Relaxed surfaces of W44Zr8Bi8Cs (P4/mmm)

Miller indices refer to the conventional cell with roughly a = 6.3 Å, c = 30.6 Å. A slab's termination, or an adsorbate's site, needn't be the most stable one. Unless it was free, the lattice is the bulk crystal's, which may come from another functional.

A (001) slab (8 Bi, 1 Cs, 44 W and 8 Zr atoms), relaxed in PBEsol with the first 48 atoms held:
61
Lattice="6.3365 0 0 0 6.3365 0 0 0 43.7519" pbc="T T F"
W 1.584 1.584 12.394
W 4.752 1.584 12.394
W 1.584 4.752 12.394
W 4.752 4.752 12.394
W 0 0 13.888
W 3.168 0 13.888
W 0 3.168 13.888
W 3.168 3.168 13.888
W 1.584 1.584 15.503
W 4.752 1.584 15.503
W 1.584 4.752 15.503
W 4.752 4.752 15.503
W 0 0 17.047
W 3.168 0 17.047
W 0 3.168 17.047
W 3.168 3.168 17.047
W 1.584 1.584 18.629
W 4.752 1.584 18.629
W 1.584 4.752 18.629
W 4.752 4.752 18.629
W 0 0 20.202
W 3.168 0 20.202
W 0 3.168 20.202
W 3.168 3.168 20.202
W 1.584 1.584 21.774
W 4.752 1.584 21.774
W 1.584 4.752 21.774
W 4.752 4.752 21.774
W 0 0 23.357
W 3.168 0 23.357
W 0 3.168 23.357
W 3.168 3.168 23.357
W 1.584 1.584 24.9
W 4.752 1.584 24.9
W 1.584 4.752 24.9
W 4.752 4.752 24.9
W 0 0 26.515
W 3.168 0 26.515
W 0 3.168 26.515
W 3.168 3.168 26.515
W 1.584 1.584 28.009
W 4.752 1.584 28.009
W 1.584 4.752 28.009
W 4.752 4.752 28.009
Zr 0 0 29.861
Zr 3.168 0 29.859
Zr 0 3.168 29.859
Zr 3.168 3.168 29.861
Bi 1.584 1.584 8.151
Bi 4.752 1.584 8.151
Bi 1.584 4.752 8.151
Bi 4.752 4.752 8.151
Zr 0 0 10.531
Zr 3.168 0 10.531
Zr 0 3.168 10.531
Zr 3.168 3.168 10.532
Bi 1.59 1.59 32.198
Bi 4.747 1.59 32.198
Bi 1.59 4.747 32.198
Bi 4.747 4.747 32.198
Cs 0 0 35.218

A (001) slab (16 Bi, 2 Cs, 88 W and 16 Zr atoms), relaxed in PBEsol:
122
Lattice="6.3365 0 0 0 12.673 0 0 0 47.1004" pbc="T T F"
Cs 0 0 8.58
Bi 1.584 4.765 11.505
Bi 4.753 4.765 11.505
Bi 1.584 7.908 11.505
Bi 4.753 7.908 11.505
Bi 1.591 1.604 11.576
Bi 4.745 1.604 11.576
Bi 1.591 11.069 11.576
Bi 4.745 11.069 11.576
Zr 0 0 13.899
Zr 3.168 0 13.904
Zr 0 3.186 13.894
Zr 3.168 3.182 13.89
Zr 0 6.336 13.884
Zr 3.168 6.336 13.885
Zr 0 9.487 13.894
Zr 3.168 9.491 13.89
W 1.584 1.587 15.746
W 4.753 1.587 15.746
W 1.585 4.755 15.747
W 4.752 4.755 15.747
W 1.585 7.918 15.747
W 4.752 7.918 15.747
W 1.584 11.086 15.746
W 4.753 11.086 15.746
W 0 0 17.238
W 3.168 0 17.239
W 0 3.169 17.24
W 3.168 3.168 17.24
W 0 6.336 17.241
W 3.168 6.336 17.241
W 0 9.504 17.24
W 3.168 9.505 17.24
W 1.584 1.584 18.855
W 4.752 1.584 18.855
W 1.584 4.752 18.856
W 4.752 4.752 18.856
W 1.584 7.921 18.856
W 4.752 7.921 18.856
W 1.584 11.089 18.855
W 4.752 11.089 18.855
W 0 0 20.397
W 3.168 0 20.397
W 0 3.168 20.397
W 3.168 3.168 20.397
W 0 6.336 20.397
W 3.168 6.336 20.397
W 0 9.505 20.397
W 3.168 9.505 20.397
W 1.584 1.584 21.98
W 4.752 1.584 21.98
W 1.584 4.752 21.98
W 4.752 4.752 21.98
W 1.584 7.921 21.98
W 4.752 7.921 21.98
W 1.584 11.089 21.98
W 4.752 11.089 21.98
W 0 6.336 23.55
W 3.168 6.336 23.55
W 0 0 23.55
W 3.168 0 23.551
W 0 3.168 23.55
W 3.168 3.168 23.55
W 0 9.505 23.55
W 3.168 9.505 23.55
W 1.584 1.584 25.12
W 4.752 1.584 25.12
W 1.584 4.753 25.121
W 4.752 4.753 25.121
W 1.584 7.92 25.121
W 4.752 7.92 25.121
W 1.584 11.089 25.12
W 4.752 11.089 25.12
W 0 0 26.703
W 3.168 0 26.704
W 0 3.169 26.703
W 3.168 3.169 26.704
W 0 6.336 26.704
W 3.168 6.336 26.703
W 0 9.504 26.703
W 3.168 9.504 26.704
W 1.584 1.584 28.244
W 4.752 1.584 28.244
W 1.584 4.753 28.245
W 4.752 4.753 28.245
W 1.584 7.92 28.245
W 4.752 7.92 28.245
W 1.584 11.089 28.244
W 4.752 11.089 28.244
W 0 0 29.86
W 3.168 0 29.86
W 0 3.168 29.86
W 3.168 3.168 29.861
W 0 6.336 29.862
W 3.168 6.336 29.861
W 0 9.505 29.86
W 3.168 9.505 29.861
W 1.585 1.581 31.354
W 4.752 1.581 31.354
W 1.584 4.75 31.354
W 4.753 4.75 31.354
W 1.584 7.923 31.354
W 4.753 7.923 31.354
W 1.585 11.092 31.354
W 4.752 11.092 31.354
Zr 0 0 33.216
Zr 3.168 0 33.216
Zr 0 3.151 33.206
Zr 3.168 3.155 33.21
Zr 0 6.336 33.202
Zr 3.168 6.336 33.197
Zr 0 9.522 33.206
Zr 3.168 9.518 33.21
Bi 1.591 4.732 35.525
Bi 4.745 4.732 35.525
Bi 1.591 7.941 35.525
Bi 4.745 7.941 35.525
Bi 1.584 1.572 35.595
Bi 4.753 1.572 35.595
Bi 1.584 11.101 35.595
Bi 4.753 11.101 35.595
Cs 0 6.336 38.521
